Relaxed structures: F-43m GaSb(110) on I4/mmm Bi2O2Se(103)

4 cells of GaSb(110) on 3 of Bi2O2Se(103), with [1-11] along [3-3-1]; the film is strained by −2.3% and −4.6% in the plane and +2.6% along its normal. The learned potential PET-MAD placed the film on the substrate, for up to three pairs of terminations. DFT then relaxed up to 6 Å on each side of the interface, with the rest of the substrate held and the rest of the film rigid, and the same atoms of each slab alone.

The interface (48 Bi, 44 Ga, 48 O, 44 Sb and 24 Se atoms), relaxed in r2SCAN+rVV10:
208
Lattice="-5.8267 -8.4443 0 5.8267 -8.4443 0 0 0 60.48" pbc="T T F"
O -1.971 -10.204 7.341
O 1.914 -10.204 7.341
O -0.029 -1.759 7.341
Bi -1.965 -12.443 7.87
Bi 1.919 -12.443 7.87
Bi -0.023 -3.998 7.87
Se -0.012 -14.897 8.135
Se -1.955 -6.453 8.135
Se 1.93 -6.453 8.135
Bi -3.964 -9.367 8.175
Bi -0.08 -9.367 8.175
Bi 3.804 -9.367 8.175
O -0.02 -11.511 8.679
O -1.963 -3.067 8.679
O 1.922 -3.067 8.679
O -1.952 -12.75 10.065
O 1.933 -12.75 10.065
O -0.009 -4.306 10.065
Bi -3.889 -6.596 10.469
Bi -0.004 -6.596 10.469
Bi 3.88 -6.596 10.469
Se -1.916 -9.255 10.699
Se 1.968 -9.255 10.699
Se 0.026 -0.81 10.699
Bi -0.011 -11.906 11.018
Bi -1.953 -3.462 11.018
Bi 1.931 -3.462 11.018
O -0.008 -14.091 11.486
O -1.95 -5.647 11.486
O 1.934 -5.647 11.486
O -3.885 -7.039 12.85
O 0 -7.039 12.85
O 3.885 -7.039 12.85
Bi -3.884 -9.292 13.386
Bi 0 -9.292 13.386
Bi 3.885 -9.292 13.386
Se -1.942 -11.931 13.553
Se 1.942 -11.931 13.553
Se 0 -3.487 13.553
Bi 0 -14.57 13.721
Bi -1.942 -6.126 13.721
Bi 1.942 -6.126 13.721
O 0 -16.823 14.256
O -1.942 -8.379 14.256
O 1.942 -8.379 14.256
O -3.884 -9.719 15.662
O 0 -9.719 15.662
O 3.885 -9.719 15.662
Bi 0 -11.972 16.197
Bi -1.942 -3.528 16.197
Bi 1.942 -3.528 16.197
Se -3.884 -6.167 16.365
Se 0 -6.167 16.365
Se 3.885 -6.167 16.365
Bi -1.942 -8.806 16.532
Bi 1.942 -8.806 16.532
Bi 0 -0.362 16.532
O -1.942 -11.059 17.068
O 1.942 -11.059 17.068
O 0 -2.615 17.068
O 0 -12.4 18.473
O -1.942 -3.955 18.473
O 1.942 -3.955 18.473
Bi 0 -14.653 19.009
Bi -1.942 -6.208 19.009
Bi 1.942 -6.208 19.009
Se -3.884 -8.848 19.176
Se 0 -8.848 19.176
Se 3.885 -8.848 19.176
Bi -1.942 -11.487 19.344
Bi 1.942 -11.487 19.344
Bi 0 -3.042 19.344
O -1.942 -13.74 19.879
O 1.942 -13.74 19.879
O 0 -5.295 19.879
O 0 -15.08 21.285
O -1.942 -6.636 21.285
O 1.942 -6.636 21.285
Bi -1.942 -8.889 21.82
Bi 1.942 -8.889 21.82
Bi 0 -0.444 21.82
Se 0 -11.528 21.988
Se -1.942 -3.084 21.988
Se 1.942 -3.084 21.988
Bi -3.885 -5.723 22.155
Bi 0 -5.723 22.155
Bi 3.885 -5.723 22.155
O -3.884 -7.976 22.691
O 0 -7.976 22.691
O 3.885 -7.976 22.691
O -1.954 -9.269 24.047
O 1.951 -9.278 24.09
O -0.007 -0.841 24.107
Bi 1.954 -11.532 24.57
Bi -0.004 -3.045 24.666
Se -0.054 -14.229 24.798
Bi -1.957 -11.886 24.831
Bi -0.104 -8.465 24.925
Bi 3.909 -8.358 24.89
Se -1.938 -5.792 24.856
Se 1.917 -5.745 24.926
Bi -3.761 -8.402 24.983
O 0.005 -10.649 25.437
O 3.874 -10.613 25.39
O -3.889 -10.642 25.581
O 1.794 -12.05 26.755
O -1.888 -12.084 27.027
O -0.02 -3.502 26.968
Bi -0.233 -5.616 27.334
Se -1.987 -8.639 27.394
Bi 1.924 -14.053 27.54
Bi -0.043 -11.08 27.712
Bi -3.691 -10.812 27.831
Bi 3.91 -10.935 27.873
Se 0.12 -0.205 28.007
O -2.038 -4.758 28.161
Bi 3.122 -6.318 28.451
Se 1.703 -8.656 28.62
O 0.772 -12.963 28.973
O 1.426 -5.059 29.027
Sb -1.423 -6.757 30.507
Sb -1.432 -10.91 30.596
Ga 0.101 -0.407 30.583
Ga 0.177 -8.785 30.718
Ga 0.429 -4.928 30.699
Sb -1.037 -2.708 30.731
Ga 0.175 -12.962 30.756
Sb 4.563 -6.68 30.962
Sb -4.115 -8.775 32.781
Sb 1.763 -13.088 32.864
Ga 3.286 -10.995 32.899
Ga -2.628 -10.904 32.925
Sb 1.72 -8.909 32.865
Ga -2.494 -6.733 32.881
Sb 1.752 -4.628 32.942
Ga 3.15 -6.773 33.141
Ga 0.349 -13.053 35.087
Sb -1.193 -10.962 35.117
Ga -5.447 -8.865 35.07
Ga 0.341 -8.879 35.108
Sb -1.165 -6.76 35.13
Ga 0.304 -4.628 35.131
Sb -1.169 -2.503 35.127
Sb -1.112 -15.199 35.194
Sb 1.738 -13.075 37.334
Ga -2.585 -10.965 37.334
Ga 3.242 -10.965 37.334
Sb -4.088 -8.853 37.334
Sb 1.738 -8.853 37.334
Ga -2.585 -6.743 37.334
Ga 3.242 -6.743 37.334
Sb 1.738 -4.631 37.334
Ga 0.329 -13.076 39.55
Sb -1.175 -10.964 39.55
Ga -5.498 -8.854 39.55
Ga 0.329 -8.854 39.55
Sb -1.175 -6.742 39.55
Sb 4.652 -6.742 39.55
Ga 0.329 -4.632 39.55
Sb -1.175 -2.52 39.55
Sb 1.738 -13.075 41.766
Ga -2.585 -10.965 41.766
Ga 3.242 -10.965 41.766
Sb -4.088 -8.853 41.766
Sb 1.738 -8.853 41.766
Ga -2.585 -6.743 41.766
Ga 3.242 -6.743 41.766
Sb 1.738 -4.631 41.766
Ga 0.329 -13.076 43.982
Sb -1.175 -10.964 43.982
Ga -5.498 -8.854 43.982
Ga 0.329 -8.854 43.982
Sb -1.175 -6.742 43.982
Sb 4.652 -6.742 43.982
Ga 0.329 -4.632 43.982
Sb -1.175 -2.52 43.982
Sb 1.738 -13.075 46.199
Ga -2.585 -10.965 46.199
Ga 3.242 -10.965 46.199
Sb -4.088 -8.853 46.199
Sb 1.738 -8.853 46.199
Ga -2.585 -6.743 46.199
Ga 3.242 -6.743 46.199
Sb 1.738 -4.631 46.199
Ga 0.309 -13.076 48.386
Sb -1.204 -10.964 48.445
Ga -5.518 -8.854 48.386
Ga 0.309 -8.854 48.386
Sb -1.204 -6.742 48.445
Sb 4.623 -6.742 48.445
Ga 0.309 -4.632 48.386
Sb -1.204 -2.52 48.445
Sb 1.74 -13.075 50.582
Sb -4.087 -8.853 50.582
Sb 1.74 -8.853 50.582
Sb 1.74 -4.631 50.582
Ga -2.557 -10.965 50.746
Ga 3.27 -10.965 50.746
Ga -2.557 -6.742 50.746
Ga 3.27 -6.742 50.746
Ga -0.153 -13.079 52.354
Ga -0.153 -8.857 52.354
Ga -0.153 -4.635 52.354
Ga -0.153 -0.412 52.354
Sb -1.427 -10.968 53.162
Sb -1.427 -6.746 53.162
Sb 4.4 -6.746 53.162
Sb -1.427 -2.524 53.162

The strained slab of F-43m GaSb(110) alone (44 Ga and 44 Sb atoms), relaxed in r2SCAN+rVV10:
88
Lattice="-5.8267 -8.4443 0 5.8267 -8.4443 0 0 0 35.84" pbc="T T F"
Sb -1.459 -10.98 6.516
Sb -1.459 -6.758 6.516
Sb 4.367 -6.758 6.516
Sb -1.46 -2.535 6.516
Ga -0.171 -13.091 7.315
Ga -0.171 -8.869 7.315
Ga -0.172 -4.646 7.315
Ga -0.172 -0.424 7.316
Ga -2.579 -10.978 8.941
Ga 3.248 -10.978 8.941
Ga -2.579 -6.756 8.941
Ga 3.248 -6.756 8.941
Sb 1.714 -13.089 9.106
Sb -4.112 -8.867 9.106
Sb 1.714 -8.867 9.106
Sb 1.714 -4.645 9.106
Sb -1.233 -10.978 11.235
Sb -1.233 -6.756 11.235
Sb 4.593 -6.756 11.235
Sb -1.234 -2.534 11.235
Ga 0.279 -13.089 11.305
Ga 0.279 -8.867 11.305
Ga 0.279 -4.645 11.305
Ga 0.279 -0.423 11.305
Sb 1.709 -13.089 13.487
Ga -2.614 -10.979 13.487
Ga 3.213 -10.978 13.487
Sb -4.118 -8.867 13.487
Sb 1.709 -8.867 13.487
Ga -2.614 -6.756 13.487
Ga 3.213 -6.756 13.487
Sb 1.709 -4.644 13.487
Ga 0.3 -13.09 15.703
Sb -1.204 -10.978 15.703
Ga -5.527 -8.867 15.703
Ga 0.3 -8.867 15.703
Sb -1.204 -6.755 15.703
Sb 4.622 -6.755 15.703
Ga 0.3 -4.645 15.703
Sb -1.204 -2.533 15.703
Sb 1.709 -13.089 17.919
Ga -2.614 -10.979 17.92
Ga 3.213 -10.978 17.92
Sb -4.118 -8.867 17.919
Sb 1.709 -8.867 17.919
Ga -2.614 -6.756 17.92
Ga 3.213 -6.756 17.92
Sb 1.709 -4.644 17.919
Ga 0.3 -13.09 20.136
Sb -1.204 -10.978 20.136
Ga -5.527 -8.867 20.136
Ga 0.3 -8.867 20.136
Sb -1.204 -6.755 20.136
Sb 4.622 -6.755 20.136
Ga 0.3 -4.645 20.136
Sb -1.204 -2.533 20.136
Sb 1.709 -13.089 22.352
Ga -2.614 -10.979 22.352
Ga 3.213 -10.978 22.352
Sb -4.118 -8.867 22.352
Sb 1.709 -8.867 22.352
Ga -2.614 -6.756 22.352
Ga 3.213 -6.756 22.352
Sb 1.709 -4.644 22.352
Ga 0.28 -13.09 24.539
Ga 0.28 -8.868 24.539
Ga 0.28 -4.646 24.539
Ga 0.28 -0.423 24.539
Sb -1.233 -10.977 24.598
Sb -1.233 -6.755 24.598
Sb 4.594 -6.755 24.598
Sb -1.233 -2.533 24.598
Sb 1.711 -13.089 26.735
Sb -4.116 -8.867 26.735
Sb 1.711 -8.867 26.735
Sb 1.711 -4.644 26.735
Ga -2.586 -10.978 26.899
Ga 3.241 -10.978 26.899
Ga -2.586 -6.756 26.899
Ga 3.241 -6.756 26.899
Ga -0.183 -13.092 28.507
Ga -0.183 -8.87 28.507
Ga -0.183 -4.648 28.507
Ga -0.183 -0.426 28.507
Sb -1.456 -10.981 29.316
Sb -1.456 -6.759 29.316
Sb 4.371 -6.759 29.316
Sb -1.456 -2.537 29.316
